Relaxed structures from a DFT study of these cases:
- the reaction Ru(dmbd)(CO)3 → Ru(dmbd)(CO)2* + CO (Ru(dmbd)(CO)3 = tricarbonyl(2,3-dimethylbutadiene)ruthenium) on amorphous Al2O3 with 7.2 OH per nm²
- the reaction O-H* + Ru(dmbd)(CO)3 → O-Ru(CO)3(dmbd·H)* (Ru(dmbd)(CO)3 = tricarbonyl(2,3-dimethylbutadiene)ruthenium) on amorphous Al2O3 with 7.2 OH per nm²
- tricarbonyl(2,3-dimethylbutadiene)ruthenium adsorbed on amorphous Al2O3 with 7.2 OH per nm²

They can include metastable forms and reference structures, such as a clean host or a free molecule. Learned potentials proposed many of the starting structures, and made any amorphous part.

A slab (Al36C8H24O63Ru), relaxed in r2SCAN+rVV10 with the first 52 atoms held:
132
Lattice="10.3634 0 0 -0.0736 10.699 0 0 0 32.5" pbc="T T F"
H 0.559 4.656 6
H 9.607 0.713 6.198
H 5.632 10.403 6.731
O 0.467 5.129 6.828
O 9.748 10.666 6.761
H 9.216 6.821 7.071
O 5.081 10.394 7.52
H 5.85 3.325 7.611
H 1.074 0.032 7.696
O 8.667 6.339 7.703
O 9.895 2.857 7.856
O 7.309 9.059 7.923
O 7.394 1.112 8.008
O 5.21 2.731 8.013
O 2.407 3.369 8.13
Al 9.449 4.684 8.081
Al 1.776 5.05 8.104
O 2.843 6.349 8.106
Al 8.641 10.293 8.097
O 1.708 0.529 8.281
Al 1.059 2.227 8.485
Al 5.694 1.061 8.626
O 7.882 4.029 8.639
O 9.609 8.793 8.656
Al 8.473 2.212 8.85
Al 5.698 9.097 8.78
Al 8.071 7.672 8.858
O 3.776 9.044 9.201
Al 3.864 3.176 9.336
O 0.419 4.942 9.326
O 9.387 0.712 9.424
Al 3.141 7.388 9.432
O 4.031 1.361 9.509
O 6.329 7.542 9.528
Al 2.936 10.63 9.5
O 5.972 10.427 9.972
Al 6.879 4.149 10.114
O 0.801 2.328 10.245
O 5.134 4.168 10.174
Al 10.305 8.272 10.16
O 1.593 7.613 10.329
O 9.011 7.104 10.36
O 7.605 2.534 10.503
O 2.728 4.054 10.619
Al 0.226 0.58 10.739
O 4.096 6.629 10.674
Al 0.954 4.024 10.782
O 1.936 10.629 10.955
O 7.274 5.504 11.122
Al 5.875 6.843 11.183
O 9.971 9.604 11.252
Al 4.009 4.947 11.604
Al 5.888 10.118 11.64
Al 8.888 5.929 11.699
O 10.063 4.556 11.957
Al 8.02 1.816 12.094
Al 1.992 7.277 12.083
O 9.749 1.322 12.224
O 6.377 8.445 12.189
O 4.387 10.523 12.501
O 6.886 0.55 12.576
O 2.483 5.661 12.572
O 5.238 5.973 12.617
O 0.283 7.449 12.683
Al 2.547 10.414 12.679
O 4.516 3.573 12.771
Al 10.094 9.149 12.9
O 2.736 8.543 13.064
O 7.618 3.119 13.18
O 2.313 1.445 13.272
O 8.624 5.938 13.51
O 0.884 10.236 13.55
Al 0.407 1.22 13.749
Al 3.485 2.592 13.828
Al 6.005 3.326 13.79
Al 9.695 4.372 13.822
Al 7.069 8.504 13.867
Al 5.349 0.23 14.031
O 8.819 8.63 13.962
O 0.321 2.937 14.335
Al 2.278 5.365 14.314
Al 5.143 6.134 14.317
O 5.054 1.899 14.494
O 0.56 5.533 14.547
Al 9.971 7.06 14.456
H 1.253 3.26 14.662
O 2.652 3.76 14.803
O 6.495 7.145 14.808
O 6.608 9.98 14.776
O 9.361 0.962 14.925
O 6.053 4.716 14.919
O 3.514 6.582 14.879
Al 2.855 8.333 14.914
O 3.901 9.928 14.93
Al 7.652 5.635 15.092
O 1.011 8.065 15.209
O 8.654 4.146 15.335
Al 8.021 10.663 15.644
Al 9.07 2.515 15.909
O 8.868 6.757 15.939
H 3.928 10.137 15.884
O 1.708 1.191 16.066
H 0.909 8.143 16.167
H 8.578 7.608 16.332
O 7.536 1.546 16.353
O 2.994 8.383 16.764
O 8.478 9.417 16.765
C 2.128 0.502 16.896
H 6.923 1.649 17.088
H 3.607 7.744 17.132
O 9.891 2.531 17.421
H 0.273 3.118 17.546
H 8.948 9.689 17.555
C 4.595 0.213 18.122
Ru 2.854 10.094 18.173
O 5.553 0.854 18.278
H 0.246 7.724 18.665
H 1.75 6.816 18.831
H 10.012 0.447 18.931
C 1.096 7.537 19.324
H 9.592 9.418 19.299
H 3.758 7.762 19.646
C 10.147 10.307 19.602
H 1.8 1.461 19.715
C 1.86 8.779 19.678
C 1.257 10.06 19.717
C 3.29 8.724 19.836
C 2.244 0.481 19.861
H 0.713 7.059 20.231
H 3.765 9.289 20.629
H 9.76 10.591 20.586
H 2.979 0.464 20.66

A slab (Al36C8H24O63Ru), relaxed in r2SCAN+rVV10 with the first 52 atoms held:
132
Lattice="10.3634 0 0 -0.0736 10.699 0 0 0 32.5" pbc="T T F"
H 0.559 4.656 6
H 9.607 0.713 6.198
H 5.632 10.403 6.731
O 0.467 5.129 6.828
O 9.748 10.666 6.761
H 9.216 6.821 7.071
O 5.081 10.394 7.52
H 5.85 3.325 7.611
H 1.074 0.032 7.696
O 8.667 6.339 7.703
O 9.895 2.857 7.856
O 7.309 9.059 7.923
O 7.394 1.112 8.008
O 5.21 2.731 8.013
O 2.407 3.369 8.13
Al 9.449 4.684 8.081
Al 1.776 5.05 8.104
O 2.843 6.349 8.106
Al 8.641 10.293 8.097
O 1.708 0.529 8.281
Al 1.059 2.227 8.485
Al 5.694 1.061 8.626
O 7.882 4.029 8.639
O 9.609 8.793 8.656
Al 8.473 2.212 8.85
Al 5.698 9.097 8.78
Al 8.071 7.672 8.858
O 3.776 9.044 9.201
Al 3.864 3.176 9.336
O 0.419 4.942 9.326
O 9.387 0.712 9.424
Al 3.141 7.388 9.432
O 4.031 1.361 9.509
O 6.329 7.542 9.528
Al 2.936 10.63 9.5
O 5.972 10.427 9.972
Al 6.879 4.149 10.114
O 0.801 2.328 10.245
O 5.134 4.168 10.174
Al 10.305 8.272 10.16
O 1.593 7.613 10.329
O 9.011 7.104 10.36
O 7.605 2.534 10.503
O 2.728 4.054 10.619
Al 0.226 0.58 10.739
O 4.096 6.629 10.674
Al 0.954 4.024 10.781
O 1.936 10.629 10.955
O 7.274 5.504 11.122
Al 5.875 6.843 11.183
O 9.971 9.604 11.252
Al 4.009 4.947 11.604
Al 5.903 10.114 11.643
Al 8.882 5.944 11.716
O 10.047 4.551 11.949
Al 8.026 1.812 12.08
Al 1.988 7.266 12.082
O 9.754 1.324 12.214
O 6.383 8.439 12.199
O 4.399 10.53 12.496
O 6.903 0.551 12.572
O 2.474 5.646 12.564
O 5.233 5.975 12.622
O 0.263 7.434 12.663
Al 2.565 10.385 12.682
O 4.521 3.562 12.76
Al 10.093 9.135 12.9
O 2.748 8.525 13.057
O 7.665 3.106 13.195
O 2.319 1.427 13.32
O 8.606 5.949 13.529
O 0.899 10.221 13.521
Al 0.432 1.203 13.694
Al 3.505 2.589 13.83
Al 6.029 3.338 13.764
Al 9.639 4.381 13.8
Al 7.063 8.474 13.888
Al 5.346 0.228 14.041
O 8.812 8.681 13.986
O 0.28 2.909 14.342
Al 2.272 5.347 14.307
Al 5.147 6.126 14.33
Al 9.967 7.028 14.439
O 5.086 1.91 14.494
O 0.553 5.5 14.522
H 1.223 3.255 14.66
O 2.613 3.725 14.797
O 6.611 9.978 14.778
O 9.468 0.878 14.944
O 6.045 4.695 14.899
O 3.5 6.553 14.876
O 6.485 7.14 14.858
Al 2.857 8.321 14.929
O 3.882 9.989 14.903
O 1 8.037 15.16
O 8.669 4.133 15.346
Al 7.614 5.628 15.304
Al 8.079 10.595 15.603
Al 9.16 2.495 15.776
O 8.927 6.792 15.922
H 3.895 10.046 15.875
H 0.842 8.322 16.07
O 7.639 1.523 16.311
H 8.664 7.631 16.354
O 3.026 8.605 16.688
H 6.881 1.816 16.817
O 8.561 9.423 16.798
O 10.156 2.585 17.235
H 0.678 5.465 17.218
O 7.154 5.386 17.345
H 3.046 7.857 17.284
H 0.102 1.755 17.603
H 2.258 3.78 17.608
H 8.296 9.539 17.712
C 7.931 4.725 17.949
C 0.342 5.461 18.25
H 10.289 6.401 18.592
C 2.25 3.855 18.696
Ru 9.286 3.887 18.845
H 3.146 4.408 18.996
H 2.331 2.852 19.116
C 1.032 4.594 19.162
C 8.305 2.492 19.653
O 7.664 1.652 20.119
C 0.421 4.346 20.417
H 9.441 6.083 20.423
C 9.509 5.017 20.622
H 1.599 2.634 21.052
C 1.002 3.446 21.465
H 8.958 4.721 21.509
H 0.21 3.014 22.077
H 1.65 4.023 22.133

A slab (Al36C9H24O64Ru), relaxed in r2SCAN+rVV10 with the first 52 atoms held:
134
Lattice="10.3634 0 0 -0.0736 10.699 0 0 0 32.5" pbc="T T F"
H 0.559 4.656 6
H 9.607 0.713 6.198
H 5.632 10.403 6.731
O 0.467 5.129 6.828
O 9.748 10.666 6.761
H 9.216 6.821 7.071
O 5.081 10.394 7.52
H 5.85 3.325 7.611
H 1.074 0.032 7.696
O 8.667 6.339 7.703
O 9.895 2.857 7.856
O 7.309 9.059 7.923
O 7.394 1.112 8.008
O 5.21 2.731 8.013
O 2.407 3.369 8.13
Al 9.449 4.684 8.081
Al 1.776 5.05 8.104
O 2.843 6.349 8.106
Al 8.641 10.293 8.097
O 1.708 0.529 8.281
Al 1.059 2.227 8.485
Al 5.694 1.061 8.626
O 7.882 4.029 8.639
O 9.609 8.793 8.656
Al 8.473 2.212 8.85
Al 5.698 9.097 8.78
Al 8.071 7.672 8.858
O 3.776 9.044 9.201
Al 3.864 3.176 9.336
O 0.419 4.942 9.326
O 9.387 0.712 9.424
Al 3.141 7.388 9.432
O 4.031 1.361 9.509
O 6.329 7.542 9.528
Al 2.936 10.63 9.5
O 5.972 10.427 9.972
Al 6.879 4.149 10.114
O 0.801 2.328 10.245
O 5.134 4.168 10.174
Al 10.305 8.272 10.16
O 1.593 7.613 10.329
O 9.011 7.104 10.36
O 7.605 2.534 10.503
O 2.728 4.054 10.619
Al 0.226 0.58 10.739
O 4.096 6.629 10.674
Al 0.954 4.024 10.782
O 1.936 10.629 10.955
O 7.274 5.504 11.122
Al 5.875 6.843 11.183
O 9.971 9.604 11.252
Al 4.009 4.947 11.604
Al 5.875 10.119 11.64
Al 8.893 5.929 11.703
O 10.07 4.556 11.958
Al 8.006 1.815 12.094
Al 1.996 7.281 12.082
O 9.728 1.31 12.212
O 6.37 8.453 12.194
O 4.381 10.548 12.504
O 6.868 0.552 12.584
O 2.482 5.656 12.573
O 5.235 5.977 12.619
O 0.288 7.439 12.672
Al 2.547 10.405 12.674
O 4.493 3.604 12.81
Al 10.109 9.144 12.903
O 2.752 8.536 13.067
O 7.595 3.11 13.182
O 2.296 1.456 13.251
O 8.63 5.939 13.508
O 0.902 10.242 13.525
Al 0.392 1.228 13.727
Al 3.5 2.546 13.786
Al 6.006 3.34 13.819
Al 9.711 4.358 13.831
Al 7.081 8.518 13.87
Al 5.379 0.232 14.036
O 8.83 8.617 13.956
Al 2.263 5.403 14.306
Al 5.144 6.159 14.321
O 0.22 2.895 14.368
O 5.046 1.905 14.499
Al 9.959 7.056 14.455
O 0.562 5.53 14.556
H 1.609 3.343 14.817
O 2.576 3.716 14.795
O 6.502 7.156 14.8
O 6.644 9.994 14.791
O 6.034 4.731 14.934
O 3.504 6.561 14.891
Al 2.857 8.352 14.938
O 3.958 9.932 14.919
O 9.449 0.84 14.967
Al 7.652 5.64 15.093
O 0.997 8.055 15.173
O 8.644 4.169 15.338
Al 8.043 10.664 15.692
Al 9.216 2.519 15.764
O 8.862 6.763 15.944
H 4.004 10 15.888
O 2.08 1.012 16.136
H 0.877 8.308 16.098
O 7.607 1.603 16.278
H 8.565 7.607 16.344
O 2.99 8.586 16.719
O 8.411 9.42 16.851
H 7.074 1.866 17.033
C 2.477 1.498 17.097
O 10.057 2.602 17.287
H 3.058 7.792 17.252
H 10.239 3.499 17.571
H 8.974 9.633 17.596
O 2.223 5.024 17.927
C 2.518 3.965 18.261
H 0.891 9.945 18.431
H 10.287 0.677 18.643
C 4.895 2.381 18.62
O 6.044 2.457 18.556
Ru 3.015 2.197 18.785
H 3.143 10.019 19.018
C 0.514 10.674 19.152
C 3.082 0.173 19.676
H 9.985 2.447 19.737
C 1.745 0.683 19.797
H -0.053 10.132 19.916
H 3.757 0.208 20.522
C 1.594 1.935 20.463
C 0.262 2.606 20.605
H 0.39 3.679 20.754
C 2.807 2.544 20.947
H 2.716 3.557 21.321
H 3.54 1.945 21.475
H 10.111 2.215 21.489
